Relaxed structures: amorphous SiO2/HfO2 with an oxide layer of 50% Ba and 50% Eu

Each slab has the added oxide between SiO2 below and HfO2 above. Learned potentials melted, quenched and relaxed it. DFT then relaxed only its middle, for up to 12 steps.

A slab (Ba4Eu4Hf24O106Si24), relaxed in r2SCAN:
162
Lattice="10.5 0 0 0 10.5 0 0 0 29" pbc="T T F"
O 7.79 6.24 5.208
O 10.41 6.859 5.198
O 4.939 6.402 5.259
O 6.233 4.165 5.433
O 9.533 4.225 5.538
O 2.525 7.428 5.582
O 0.733 9.463 5.569
O 2.498 0.951 5.748
O 7.831 2.153 5.83
Si 6.339 5.727 5.763
Si 9.263 5.832 5.79
O 10.414 1.648 5.854
Si 0.988 7.881 5.918
O 5.089 1.95 5.992
Si 1.001 0.464 6.196
Si 6.422 2.822 6.3
Si 9.294 2.764 6.264
Si 3.802 6.824 6.375
Si 3.625 1.691 6.659
O 2.949 3.075 7.146
O 4.55 7.909 7.34
O 3.467 5.588 7.408
O 6.349 5.993 7.37
O 9.305 6.053 7.415
O 0.857 7.606 7.521
O 0.977 0.293 7.801
O 1.061 4.887 7.757
O 7.126 8.416 7.844
O 3.947 0.714 7.893
O 9.174 3.035 7.887
O 6.599 3.22 7.887
Si 2.572 4.368 8.02
Si 5.906 7.375 8.075
Si 0.24 6.236 8.15
O 9.079 9.995 8.533
O 6.504 0.295 8.638
Si 7.905 3.385 8.864
Si 7.565 9.588 8.863
Si 4.962 0.395 9.099
Si 0.067 10.438 9.12
O 7.849 4.871 9.521
O 2.787 4.221 9.61
O 5.42 6.963 9.571
O 4.731 9.4 9.624
O 0.013 6.486 9.714
O 10.454 1.241 10.088
O 7.786 2.335 10.087
O 0.672 9.263 10.127
O 4.805 1.391 10.373
Si 4.578 8.045 10.449
O 7.529 9.024 10.401
O 2.987 7.888 10.65
O 2.679 0.092 10.856
Si 7.929 5.205 11.084
Si 2.006 9.143 11.116
Si 2.393 4.308 11.195
Si 0.05 6.199 11.3
O 1.274 3.131 11.407
Si 3.891 0.853 11.643
Si 0.25 1.897 11.563
O 9.46 5.004 11.568
O 7.473 6.63 11.621
Si 7.774 2.472 11.7
O 1.505 5.629 11.655
Si 7.054 8.21 11.728
O 5.431 8.071 11.83
O 7.151 4.04 11.947
O 3.689 4.654 12.073
O 9.305 2.425 12.167
O 10.093 7.317 12.326
O 3.396 2.092 12.524
O 6.784 1.596 12.559
O 0.626 0.807 12.667
O 1.738 8.864 12.679
O 4.537 10.365 12.717
O 7.713 8.936 13.005
Eu 5.103 3.349 13.149
Eu 10.055 9.385 13.12
Eu 6.226 0.007 14.139
Ba 2.773 6.513 14.067
Ba 8.744 5.825 14.341
Ba 2.462 0.622 14.535
O 5.276 8.608 14.853
O 4.957 1.726 15.003
O 7.25 3.423 15.037
O 4.553 4.434 14.985
O 10.426 9.372 15.226
O 0.48 6.095 15.531
O 10.439 1.649 15.87
O 7.698 0.771 15.979
Hf 8.663 2.534 16.207
Hf 5.514 3.234 16.177
O 7.023 6.355 16.188
Hf 5.5 7.654 16.445
O 3.8 6.75 16.629
Hf 10.11 10.375 16.85
O 9.145 4.461 16.899
Hf 0.284 5.592 17.356
O 1.873 4.399 17.557
O 7.213 3.19 17.68
O 5.313 9.25 17.673
O 5.25 4.751 17.842
O 8.606 9.349 17.779
O 4.842 2.049 17.884
Hf 7.432 5.442 17.895
O 1.301 10 17.857
Eu 6.795 0.445 18.063
O 9.23 1.551 18.166
Hf 3.333 5.596 18.241
O 1.453 6.933 18.322
O 9.119 6.506 18.474
O 6.591 7.126 18.759
Ba 1.745 2.243 19.04
Hf 1.773 8.613 19.303
Hf 5.431 3.232 19.362
Hf 8.578 8.223 19.375
Hf 8.576 2.913 19.494
O 3.639 7.112 19.494
Hf 5.123 8.404 19.504
O 6.866 1.802 19.84
O 10.254 3.955 19.795
O 3.613 4.162 19.812
O 7.123 4.453 19.845
O 10.389 9.088 19.921
O 6.945 9.434 19.929
O 3.46 9.648 19.902
O 1.7 3.014 21.539
O 5.198 3.013 21.539
O 8.698 3.013 21.54
O 1.696 8.263 21.54
O 5.199 8.263 21.542
O 8.698 8.264 21.542
O 1.7 0.289 21.735
O 5.201 0.288 21.734
O 8.698 0.287 21.739
O 1.702 5.539 21.732
O 5.198 5.538 21.735
O 8.699 5.537 21.738
Hf 3.449 4.424 22.024
Hf 6.948 4.425 22.024
Hf 10.45 4.425 22.023
Hf 3.449 9.675 22.024
Hf 6.949 9.674 22.028
Hf 10.449 9.674 22.026
Hf 1.7 1.761 23.122
Hf 5.2 1.759 23.122
Hf 8.699 1.76 23.124
Hf 1.701 7.009 23.122
Hf 5.199 7.009 23.124
Hf 8.7 7.009 23.125
O 3.45 0.612 23.548
O 10.45 0.612 23.549
O 3.449 3.052 23.495
O 6.945 3.051 23.494
O 10.45 3.051 23.493
O 6.948 5.862 23.548
O 10.452 5.859 23.548
O 3.445 8.303 23.494
O 6.949 8.302 23.5
O 10.449 8.299 23.497
O 6.948 0.612 23.553
O 3.45 5.861 23.551

A slab (Ba4Eu4Hf24O106Si24), relaxed in r2SCAN:
162
Lattice="10.5 0 0 0 10.5 0 0 0 30" pbc="T T F"
O 8.519 3.264 5.543
O 7.074 5.351 5.472
O 4.987 6.878 5.632
O 9.658 9.838 5.663
O 0.181 1.954 5.811
O 0.359 4.674 5.823
O 10.15 7.222 5.834
O 5.812 2.971 5.91
O 3.707 4.437 5.946
O 2.232 6.563 5.901
O 7.643 7.976 5.912
Si 7.146 3.866 6.14
Si 6.57 6.749 6.122
Si 9.993 3.36 6.234
Si 3.713 6.039 6.294
Si 9.18 8.419 6.339
Si 0.732 6.16 6.403
Si 0.029 0.477 6.463
O 3.584 1.677 6.555
Si 4.358 3.107 6.644
O 1.559 10.446 6.671
Si 2.772 0.63 7.513
O 6.54 6.491 7.71
O 9.819 3.483 7.845
O 7.267 3.893 7.765
O 9.779 0.637 7.907
O 3.912 6.239 7.898
O 0.684 6.24 8.033
O 9.44 8.628 7.958
O 3.672 9.899 8.115
O 4.418 3.445 8.214
O 2.139 1.494 8.741
Si 8.556 4.02 8.72
Si 5.299 6.483 8.722
O 8.817 5.601 9.043
Si 9.726 9.904 8.983
Si 10.38 5.992 9.424
O 5.068 7.907 9.411
Si 4.555 9.437 9.414
O 5.886 10.323 9.636
Si 4.477 3.999 9.756
O 5.571 5.302 9.788
O 0.653 10.025 9.765
O 8.52 10.02 10.005
Si 1.304 1.007 10.061
O 8.499 3.377 10.207
O 0.304 4.649 10.323
O 0.126 2.012 10.407
O 5.244 2.738 10.448
O 3.192 4.561 10.463
O 10.471 7.172 10.483
O 3.577 9.45 10.718
Si 7.093 10.14 10.768
Si 9.979 3.369 10.947
O 2.15 0.985 11.451
O 7.102 1.097 11.526
Ba 2.353 6.637 11.648
Si 5.726 1.918 11.718
Ba 8.136 6.857 11.682
O 6.901 8.891 11.712
Si 3.314 10.459 11.984
O 4.619 0.862 12.249
O 9.929 3.417 12.549
O 5.958 3.004 12.915
O 2.821 9.633 13.233
O 3.249 3.546 13.412
Eu 1.218 2.888 13.931
O 0.914 7.426 13.878
Si 4.725 3.387 13.953
O 8.92 6.207 14.306
O 5.344 4.816 14.463
Ba 8.118 3.336 14.698
Si 0.041 6.344 14.669
O 0.862 4.921 14.772
O 4.901 2.226 15.073
O 3.615 6.854 15.224
Eu 2.318 8.896 15.225
O 10.162 2.013 15.431
Si 4.915 5.927 15.579
O 2.323 1.857 15.73
O 6.272 6.782 15.784
Si 3.892 1.553 16.2
O 3.982 10.439 16.159
Hf 8.253 6.706 16.311
O 10.391 6.788 16.253
O 0.881 9.945 16.605
Eu 2.065 5.714 16.818
O 4.352 5.128 16.898
Hf 0.704 1.461 16.972
O 8.156 4.874 16.985
O 7.885 8.305 17.367
O 4.235 2.435 17.517
O 2.381 7.882 17.531
Ba 5.161 8.651 17.51
O 1.025 3.429 17.632
Hf 1.284 9.22 18.525
O 2.201 0.544 18.614
O 9.859 0.558 18.56
O 6.567 10.399 18.627
Hf 4.691 4.006 18.707
O 6.25 5.702 18.822
O 10.013 8.429 18.949
Hf 8.292 9.526 18.937
O 6.531 3.167 18.989
Hf 7.985 4.536 18.994
O 2.659 5.141 18.988
O 9.868 5.661 18.975
Hf 0.721 4.125 19.449
O 9.346 3.128 19.653
O 4.534 7.721 19.979
O 4.1 2.688 20.1
Eu 6.116 1.321 20.222
O 1.448 7.859 20.211
O 7.902 7.971 20.26
Hf 2.797 1.227 20.424
Hf 9.976 7.02 20.41
Hf 9.982 1.345 20.457
Hf 2.96 6.573 20.454
Hf 6.232 6.758 20.5
O 1.191 2.576 20.552
O 8.24 0.27 20.784
O 0.994 0.044 20.907
O 4.379 0.098 20.919
O 4.618 5.335 20.926
O 7.965 5.407 20.87
O 0.999 5.49 20.976
O 2.789 1.323 22.549
O 6.294 1.32 22.549
O 6.293 6.571 22.546
O 9.794 6.571 22.546
O 9.792 1.323 22.552
O 2.788 6.574 22.551
O 2.792 4.045 22.746
O 6.292 4.043 22.739
O 9.793 4.043 22.748
O 2.791 9.296 22.748
O 6.293 9.292 22.742
O 9.791 9.294 22.743
Hf 1.043 5.16 23.034
Hf 4.542 5.159 23.03
Hf 8.043 5.158 23.029
Hf 1.04 10.41 23.035
Hf 4.543 10.408 23.031
Hf 8.042 10.41 23.033
Hf 2.792 2.572 24.135
Hf 6.292 2.572 24.132
Hf 9.791 2.572 24.138
Hf 2.791 7.822 24.136
Hf 6.293 7.821 24.132
Hf 9.791 7.821 24.132
O 1.042 1.277 24.509
O 4.541 1.276 24.504
O 8.042 1.277 24.508
O 1.04 6.527 24.509
O 4.544 6.525 24.505
O 8.043 6.526 24.502
O 1.042 3.72 24.562
O 4.543 3.717 24.557
O 8.038 3.72 24.559
O 1.039 8.97 24.56
O 4.543 8.967 24.558
O 8.041 8.969 24.559

A slab (Ba4Eu4Hf24O106Si24), relaxed in r2SCAN:
162
Lattice="10.5 0 0 0 10.5 0 0 0 29" pbc="T T F"
O 1.726 0.815 5.02
O 8.563 4.352 5.074
O 9.904 9.843 5.141
O 4.494 1.259 5.219
O 8.873 7.211 5.154
O 7.326 1.817 5.344
O 9.898 2.016 5.378
O 2.766 3.223 5.402
O 5.592 3.574 5.625
Si 0.227 0.651 5.683
Si 2.967 1.622 5.713
Si 8.208 5.837 5.73
O 6.58 5.995 5.683
Si 8.563 2.838 5.76
Si 5.797 2.002 5.887
O 1.761 5.754 5.906
Si 9.53 8.482 5.969
Si 2.728 4.519 6.355
Si 5.654 4.928 6.491
O 0.451 7.987 6.523
O 4.114 5.325 6.617
Si 1.43 6.865 7.057
O 8.553 8.902 7.182
O 0.432 0.506 7.298
O 2.876 1.287 7.307
O 8.64 5.703 7.301
O 8.455 3.114 7.373
O 5.712 1.647 7.458
O 2.737 7.598 7.688
O 2.188 3.916 7.77
O 6.353 4.644 7.937
O 4.325 9.769 7.959
Si 7.969 4.474 8.148
Si 1.719 0.686 8.282
O 0.811 6.047 8.309
Si 5.374 0.404 8.45
O 6.681 10.021 8.6
Si 3.283 8.746 8.708
Si 8.082 9.222 8.68
O 1.975 9.722 8.915
Si 1.389 4.729 9.016
O 7.904 7.71 9.408
O 1.543 1.512 9.636
O 0.318 3.707 9.619
O 8.39 4.869 9.614
O 9.066 10.034 9.659
O 5.05 1.157 9.853
O 3.764 8.296 10.14
Si 8.322 6.391 10.257
O 1.9 5.397 10.465
Si 0.589 2.432 10.595
O 9.622 1.809 10.707
O 9.807 6.575 10.879
Si 8.873 0.422 11.038
Si 5.928 1.658 11.132
O 6.176 3.288 11.074
O 7.306 0.822 11.219
O 7.062 6.019 11.272
Si 0.766 6.148 11.51
Ba 1.796 9.851 11.796
Ba 4.157 6.578 11.886
O 1.351 2.486 11.999
Si 6.871 4.487 11.962
O 1.54 7.376 12.109
O 8.362 3.971 12.306
O 9.516 10.194 12.302
O 5.067 1.218 12.403
O 0.321 4.944 12.596
O 6.009 4.849 13.25
Si 9.431 4.503 13.373
O 2.818 5.408 13.747
Si 4.419 1.061 13.878
O 3.413 10.319 13.898
Eu 1.749 3.552 13.955
O 3.686 2.503 14.215
O 8.957 5.825 14.169
O 9.742 3.197 14.341
Ba 8.816 10.092 14.743
O 4.683 6.818 14.941
O 5.567 1.196 15.057
Eu 6.748 5.982 15.059
Si 3.37 5.9 15.194
O 0.196 8.459 15.262
O 0.53 4.729 15.824
Hf 10.054 6.759 15.854
Hf 4.731 2.801 16.045
O 3.473 4.451 16.049
O 8.162 7.678 16.029
O 2.311 6.687 16.126
O 6.153 4.247 16.232
Ba 2.684 9.161 16.231
Hf 9.56 3.448 16.411
O 8.52 1.664 16.642
O 8.473 5.035 16.688
O 3.275 1.589 16.8
Eu 1.905 5.105 17.802
O 0.141 6.641 17.802
O 0.487 2.935 17.904
O 5.798 6.456 17.902
O 5.802 2.738 18.063
Hf 6.936 4.784 18.147
Eu 7.334 8.131 18.063
O 1.118 10.414 18.076
O 6.461 10.245 18.152
Hf 7.485 1.459 18.349
Hf 2.174 1.605 18.396
O 8.344 3.392 18.781
O 4.085 8.636 18.804
O 3.044 3.412 18.931
O 8.161 6.182 19.129
O 9.146 8.689 19.113
O 3.011 6.121 19.354
O 9.037 1.058 19.517
O 3.704 1.035 19.6
Hf 4.703 6.817 19.608
Hf 9.99 6.793 19.65
Hf 5.092 10.048 19.685
Hf 10.475 10.034 19.654
Hf 4.725 2.907 19.783
Hf 10.045 2.981 19.757
O 5.785 4.743 19.992
O 0.367 4.846 20.021
O 6.209 1.405 20.223
O 0.944 1.486 20.213
O 6.162 8.355 20.25
O 0.855 8.316 20.269
O 4.895 3.106 21.834
O 10.145 3.105 21.828
O 4.893 6.608 21.835
O 10.143 6.607 21.83
O 4.892 10.106 21.835
O 10.143 10.105 21.829
O 2.174 3.106 22.028
O 7.422 3.107 22.032
O 2.172 6.606 22.029
O 7.42 6.609 22.032
O 2.171 10.107 22.029
O 7.42 10.107 22.032
Hf 1.06 1.357 22.312
Hf 6.309 1.357 22.32
Hf 1.061 4.855 22.313
Hf 6.311 4.857 22.318
Hf 1.059 8.356 22.313
Hf 6.307 8.358 22.322
Hf 3.646 3.105 23.419
Hf 8.898 3.106 23.416
Hf 3.643 6.605 23.419
Hf 8.896 6.607 23.416
Hf 3.643 10.106 23.419
Hf 8.896 10.106 23.416
O 2.498 1.357 23.842
O 4.94 1.356 23.791
O 7.751 1.357 23.845
O 10.191 1.357 23.784
O 2.5 4.856 23.843
O 4.94 4.856 23.789
O 7.752 4.859 23.844
O 10.192 4.854 23.784
O 2.498 8.356 23.841
O 4.939 8.356 23.794
O 7.751 8.358 23.845
O 10.191 8.357 23.787

A slab (Ba4Eu4Hf24O106Si24), relaxed in r2SCAN:
162
Lattice="10.5 0 0 0 10.5 0 0 0 29" pbc="T T F"
O 9.453 1.031 5.103
O 2.692 1.472 5.115
O 0.976 9.902 5.095
O 3.265 4.152 5.338
O 9.105 8.671 5.301
O 3.424 9.337 5.288
O 4.354 6.725 5.361
O 8.498 3.562 5.484
Si 9.963 10.041 5.614
O 0.69 3.065 5.733
Si 2.359 10.477 5.71
O 5.934 4.643 5.773
O 8.193 6.123 5.828
Si 9.647 2.476 5.898
Si 2.338 2.895 5.865
Si 4.397 5.188 5.976
Si 4.208 8.184 6.108
Si 7.524 4.675 6.213
Si 8.807 7.499 6.434
O 5.645 8.907 6.386
O 9.979 10.101 7.236
O 2.252 0.192 7.342
O 10.143 7.243 7.298
O 2.799 2.696 7.422
O 9.347 2.107 7.461
O 3.961 5.355 7.544
O 3.351 7.867 7.461
O 7.769 8.031 7.541
O 7.481 0.161 7.588
Si 6.704 9.219 7.571
O 7.533 4.379 7.799
Si 9.003 0.622 8.018
Si 2.952 1.328 8.286
Si 3.072 6.487 8.296
O 1.5 6.109 8.43
O 4.458 0.77 8.55
Si 0.171 6.948 8.81
O 6.01 9.252 9.051
Si 6.984 4.04 9.267
O 5.409 3.74 9.541
O 9.17 0.556 9.617
O 9.558 6.056 9.553
O 2.108 1.411 9.651
Si 4.867 10.203 9.7
O 7.818 2.753 9.81
O 3.706 6.624 9.801
O 0.622 8.1 9.89
O 3.699 9.193 10.142
O 7.184 5.34 10.174
Si 8.505 1.589 10.661
Si 8.576 5.866 10.82
O 0.974 3.501 10.915
Si 3.945 7.798 10.925
O 5.125 0.584 11.017
O 3.36 3.243 11.016
Si 2.084 2.208 11.054
Si 4.861 3.825 11.08
Si 0.87 7.916 11.528
O 8.095 7.198 11.576
O 7.507 0.814 11.671
O 9.024 4.573 11.699
O 5.374 7.83 11.713
O 9.613 2.025 11.759
O 2.596 7.707 11.884
O 5.847 2.912 12.015
Si 10.221 3.529 11.99
O 4.598 5.143 11.97
O 0.484 6.419 11.97
Si 6.003 1.28 12.17
O 2.001 1.423 12.4
Eu 2.232 5.091 12.357
Si 6.844 7.649 12.543
O 0.296 9.067 12.472
O 7.307 9.005 13.27
O 0.397 3.882 13.375
Eu 9.061 10.486 13.511
O 5.634 0.93 13.657
O 6.633 6.524 13.706
Eu 5.15 4.973 14.2
O 8.212 1.926 14.328
O 3.042 4.143 14.251
Ba 1.973 8.62 14.568
O 3.593 6.59 14.767
Ba 2.598 1.707 14.917
O 0.278 0.078 15.152
Ba 9.116 4.069 15.204
Hf 6.56 1.322 15.488
O 5.919 3.298 15.592
Ba 6.008 8.41 15.649
O 8.036 10.3 15.737
O 0.904 6.615 15.834
Hf 2.466 5.266 15.883
O 5.063 0.203 16.049
O 1.085 3.718 16.07
Hf 9.674 0.106 16.756
O 4.24 4.973 16.955
O 9.755 2.052 17.385
O 2.069 8.611 17.416
O 9.87 8.718 17.458
O 7.069 2.038 17.56
Hf 5.899 3.752 17.578
O 7.264 5.196 17.558
O 2.192 1.836 17.68
Hf 0.705 7.191 17.764
O 1.657 5.314 17.911
O 7.12 8.798 17.921
Hf 0.834 3.28 17.992
O 9.318 0.166 18.931
O 4.524 3.243 18.962
O 9.573 6.831 19.008
O 4.34 7.631 19.036
Hf 8.376 1.989 19.095
O 9.56 3.82 19.069
O 4.308 10.383 19.112
Eu 3.445 5.406 19.195
Hf 8.661 8.754 19.174
Hf 2.749 8.978 19.225
Hf 3.255 1.721 19.324
Hf 8.232 5.357 19.306
Hf 5.771 8.999 19.333
O 7.086 3.632 19.742
O 1.727 7.266 19.711
O 1.842 0.165 19.835
O 1.946 3.431 19.762
O 7.021 0.013 19.875
O 7.102 7.23 19.862
O 3.092 1.877 21.415
O 8.343 1.876 21.416
O 3.092 5.37 21.413
O 8.341 5.373 21.417
O 3.091 8.876 21.41
O 8.34 8.874 21.415
O 0.564 1.879 21.611
O 5.814 1.872 21.604
O 0.562 5.375 21.608
O 5.814 5.368 21.609
O 0.563 8.876 21.61
O 5.812 8.87 21.607
Hf 1.679 0.127 21.897
Hf 6.929 0.122 21.897
Hf 1.682 3.627 21.899
Hf 6.932 3.621 21.897
Hf 1.677 7.125 21.894
Hf 6.928 7.12 21.898
Hf 4.346 1.87 22.998
Hf 9.595 1.876 23.002
Hf 4.343 5.368 22.998
Hf 9.594 5.373 23.001
Hf 4.341 8.87 22.995
Hf 9.591 8.873 23
O 0.24 0.126 23.422
O 3.048 0.122 23.37
O 5.49 0.121 23.419
O 8.298 0.124 23.372
O 0.243 3.627 23.427
O 3.051 3.625 23.374
O 5.493 3.617 23.423
O 8.3 3.624 23.374
O 0.239 7.123 23.423
O 3.047 7.125 23.366
O 5.488 7.119 23.422
O 8.296 7.127 23.373

A slab (Ba4Eu4Hf24O106Si24), relaxed in r2SCAN:
162
Lattice="10.5 0 0 0 10.5 0 0 0 30" pbc="T T F"
O 9.097 1.572 5.414
O 8.231 4.339 5.503
O 7.171 6.848 5.505
O 8.261 9.441 5.56
O 0.413 10.182 5.804
Si 9.341 0.075 6.065
Si 8.939 3.014 6.206
O 5.529 4.785 6.175
Si 7.1 5.345 6.185
Si 7.196 8.347 6.192
O 5.653 8.899 6.21
O 3.192 10.084 6.155
O 5.599 0.946 6.389
O 2.897 3.779 6.628
O 10.487 3.394 6.717
Si 4.717 10.113 6.775
Si 1.708 10.411 6.787
O 1.726 1.472 7.226
O 7.702 2.66 7.23
Si 4.393 4.19 7.233
Si 1.526 3.075 7.291
Si 6.295 1.896 7.527
O 9.164 0.213 7.683
O 7.541 5.536 7.744
O 7.702 8.119 7.722
O 5.116 2.912 7.929
O 1.435 9.415 8.044
O 4.487 10.1 8.384
O 4.138 5.215 8.466
O 6.744 0.899 8.718
Si 7.386 6.855 8.688
O 1.603 3.578 8.824
Si 8.28 0.438 9.004
O 5.848 6.997 9.187
O 8.935 1.84 9.565
Si 4.892 5.804 9.709
Si 1.343 9.322 9.676
O 8.209 6.7 10.048
O 0.483 7.967 10.008
O 8.387 9.88 10.22
O 5.851 4.67 10.309
O 0.834 5.461 10.257
O 0.41 10.492 10.336
Si 1.324 3.932 10.392
Ba 5.558 9.512 10.36
O 2.696 9.33 10.605
O 3.823 6.494 10.687
Si 9.102 2.44 11.042
O 0.021 3.215 11.083
Si 0.419 6.758 11.07
Si 9.643 10.232 11.326
O 2.647 3.839 11.379
O 7.716 3.161 11.487
Si 6.491 4.191 11.715
Si 8.025 6.768 11.698
O 9.18 1.143 12.032
O 9.624 6.59 12.042
Si 3.217 6.79 12.144
O 1.605 6.993 12.185
O 7.171 8.02 12.171
Si 3.11 9.748 12.2
O 4.371 0.201 12.264
O 7.227 5.488 12.356
O 5.209 3.608 12.528
O 9.649 9.194 12.498
O 3.776 8.199 12.7
Si 3.582 3.918 12.789
O 3.653 5.592 13.144
O 1.869 10.095 13.1
Eu 7.496 9.542 13.813
O 3.007 3.141 14.021
Eu 0.665 8.467 14.089
O 5.674 9.401 14.883
Eu 4.536 7.543 15.114
O 8.777 8.243 15.101
Ba 3.819 0.809 15.156
O 1.029 6.741 15.349
O 8.511 0.246 15.515
O 2.828 8.84 15.549
O 0.345 9.428 16.126
Ba 1.717 4.432 16.197
Si 9.218 9.407 16.195
O 5.82 6.57 16.61
O 5.495 2.453 16.805
Ba 8.268 5.91 16.836
O 3.244 6.427 16.83
Hf 1.766 7.822 16.94
Eu 7.646 1.767 16.95
O 9.231 3.323 17.237
O 8.797 9.184 17.711
O 0.283 6.434 17.856
Hf 4.697 6.4 18.264
O 3.612 8.355 18.423
O 3.851 4.477 18.498
O 3.732 1.01 18.605
O 1.246 4.067 18.648
O 6.431 4.511 18.618
O 6.323 0.931 18.741
O 8.913 1.138 18.722
Hf 4.973 2.806 18.733
O 1.131 8.63 18.719
O 0.854 1.111 18.844
O 6.07 8.121 18.864
Hf 10.141 2.883 19.043
Hf 4.878 9.861 19.133
Hf 10.114 9.938 19.176
Si 10.235 6.342 19.378
O 9.259 5.022 19.478
O 9.196 7.551 19.696
Hf 2.451 4.498 20.147
O 3.404 6.403 20.111
Hf 2.372 8.175 20.248
Hf 2.31 1.145 20.252
Hf 7.57 1.107 20.332
Hf 7.43 4.485 20.318
Hf 7.407 8.175 20.334
O 3.505 2.802 20.358
O 8.674 2.83 20.485
O 8.646 9.892 20.546
O 0.875 6.338 20.577
O 3.48 9.848 20.564
O 6.158 2.819 20.651
O 0.971 2.831 20.8
O 6.596 6.325 20.776
O 0.926 9.867 20.816
O 6.144 9.877 20.78
O 2.117 1.093 22.399
O 7.369 1.101 22.405
O 2.119 4.597 22.4
O 7.369 4.591 22.405
O 2.118 8.095 22.404
O 7.368 8.095 22.404
O 4.841 1.097 22.594
O 10.09 1.095 22.594
O 4.841 4.595 22.598
O 10.091 4.597 22.596
O 4.842 8.095 22.599
O 10.09 8.096 22.598
Hf 0.705 2.846 22.88
Hf 5.958 2.846 22.891
Hf 0.706 6.347 22.886
Hf 5.955 6.344 22.888
Hf 0.706 9.846 22.884
Hf 5.955 9.847 22.886
Hf 3.369 1.094 23.984
Hf 8.621 1.095 23.989
Hf 3.369 4.593 23.986
Hf 8.621 4.594 23.989
Hf 3.37 8.094 23.988
Hf 8.62 8.095 23.988
O 2.075 2.846 24.354
O 4.516 2.843 24.413
O 7.326 2.848 24.368
O 9.769 2.844 24.409
O 2.075 6.346 24.361
O 4.517 6.344 24.412
O 7.326 6.347 24.361
O 9.767 6.345 24.412
O 2.075 9.849 24.359
O 4.516 9.845 24.41
O 7.326 9.849 24.359
O 9.767 9.846 24.412

A slab (Ba4Eu4Hf24O106Si24), relaxed in r2SCAN:
162
Lattice="10.5 0 0 0 10.5 0 0 0 30" pbc="T T F"
O 8.393 4.509 5.472
O 8.244 7.063 5.462
O 7.973 9.884 5.547
O 0.347 5.81 5.684
O 7.394 2.097 5.815
O 5.726 4.216 5.947
O 3.001 4.612 5.976
Si 9.213 5.822 5.999
O 9.852 1.128 6.151
Si 8.248 0.815 6.323
Si 7.237 3.66 6.251
Si 8.273 8.459 6.304
O 0.649 3.451 6.394
Si 1.443 4.853 6.487
O 4.195 2.248 6.584
Si 4.308 3.884 6.671
O 9.821 8.393 6.74
Si 0.405 1.994 7.031
O 1.873 1.411 7.281
O 9.158 5.789 7.626
O 1.326 9.439 7.551
Si 3.43 1.327 7.671
O 7.431 8.527 7.719
O 3.8 10.243 7.776
O 7.784 0.582 7.877
O 7.485 3.846 7.864
O 1.698 5.361 8.017
Si 0.031 8.687 8.143
O 4.382 4.26 8.275
O 3.086 7.684 8.338
O 10.147 2.132 8.426
Si 2.68 9.255 8.398
Si 8.338 4.94 8.722
Si 7.905 9.722 8.758
Si 1.965 6.646 8.957
O 0.535 7.417 9.014
O 3.798 1.893 9.143
O 9.495 9.501 9.087
Si 4.144 3.425 9.664
O 7.289 5.673 9.698
O 9.431 4.206 9.758
Si 9.887 2.634 9.912
O 2.588 9.636 9.953
O 6.991 9.765 10.06
O 2.275 6.253 10.444
O 5.516 3.739 10.485
O 8.634 1.892 10.63
O 2.958 3.832 10.698
O 0.675 2.191 10.835
Si 6.263 5.174 10.889
O 5.181 6.388 11.061
Si 3.312 9.772 11.388
O 4.79 10.463 11.402
Si 2.235 5.052 11.541
Si 6.352 9.883 11.55
O 2.123 0.134 12.117
O 3.478 8.315 12.077
Si 0.946 1.264 12.153
Si 8.601 1.394 12.182
O 0.827 4.779 12.193
O 7.195 0.584 12.331
O 7.015 4.847 12.253
O 9.989 0.486 12.408
Si 4.368 6.955 12.36
O 6.428 8.597 12.436
O 3.239 5.74 12.652
Eu 9.172 4.981 12.855
O 9.112 7.107 13.018
O 8.608 2.555 13.276
O 1.262 2.103 13.473
Ba 5.799 2.532 13.798
O 5.067 6.901 13.797
Ba 0.465 8.59 13.777
Eu 7.314 7.474 14.225
O 3.466 3.443 14.271
Si 2.452 2.232 14.645
O 3.185 0.816 14.874
O 8.252 5.379 14.911
Eu 3.626 5.642 15.068
O 2.339 7.407 15.269
O 8.825 8.941 15.282
Ba 9.57 1.755 15.706
O 1.466 2.805 15.852
O 6.942 2.8 16.124
O 5.638 5.817 16.14
O 0.833 9.907 16.239
Eu 2.971 9.406 16.274
Hf 7.353 4.64 16.531
O 6.762 9.029 16.746
Si 8.381 9.107 16.836
Ba 0.418 6.27 17.062
O 4.161 2.598 17.292
O 3.088 5.09 17.438
O 9.04 4.389 17.515
O 9.016 0.005 17.58
Hf 2.312 3.047 17.678
O 9.021 7.957 17.837
O 4.124 7.903 18.036
O 4.107 10.444 18.036
O 1.739 1.085 18.135
Hf 4.916 5.987 18.079
O 1.612 8.231 18.182
Hf 5.854 2.451 18.311
O 6.222 4.461 18.312
Hf 0.618 9.942 18.271
O 6.593 0.587 18.386
O 6.464 7.169 18.637
Hf 5.725 9.237 18.58
O 0.89 4.31 18.736
O 7.856 2.573 19.114
Hf 9.384 3.862 19.513
Hf 8.229 0.668 19.563
Hf 3.301 0.819 19.669
O 2.662 2.81 19.679
Hf 8.113 7.356 19.709
Hf 2.93 8.059 19.81
O 4.028 5.977 19.929
O 7.379 9.299 19.917
O 9.854 9.936 19.866
O 4.98 2.13 20.042
O 9.42 5.83 20.04
Hf 2.391 4.773 20.115
O 1.966 9.818 20.056
O 10.244 2.228 20.217
O 4.569 9.403 20.332
O 1.526 6.557 20.54
O 6.843 6.771 21.22
O 9.158 7.843 21.463
O 8.675 3.778 21.591
O 3.475 4.202 21.715
O 6.106 0.82 21.824
O 6.003 4.267 21.834
O 3.543 7.671 21.839
Hf 9.9 9.732 21.789
O 3.493 0.822 21.875
O 8.813 0.924 21.853
Hf 0.052 6.291 22.041
O 0.721 4.294 22.058
Hf 4.983 2.548 22.211
Hf 5.089 6.082 22.241
Hf 10.151 2.493 22.318
O 0.793 0.635 22.382
O 0.815 8.239 22.588
Hf 4.89 9.761 22.553
Hf 7.664 7.503 22.912
O 5.688 8.03 23.043
Hf 7.575 4.195 23.236
O 8.968 5.928 23.248
Hf 7.443 0.882 23.389
Hf 2.269 4.297 23.36
O 8.403 9.403 23.351
Hf 2.368 1.018 23.521
Hf 2.509 7.644 23.497
O 6.337 2.634 23.719
O 6.538 5.869 23.738
O 3.616 2.618 23.751
O 3.694 5.91 23.76
O 1.239 6.053 23.802
O 1.138 2.627 23.923
O 8.812 2.551 23.87
O 3.07 9.599 23.946
O 5.827 10.438 24.128
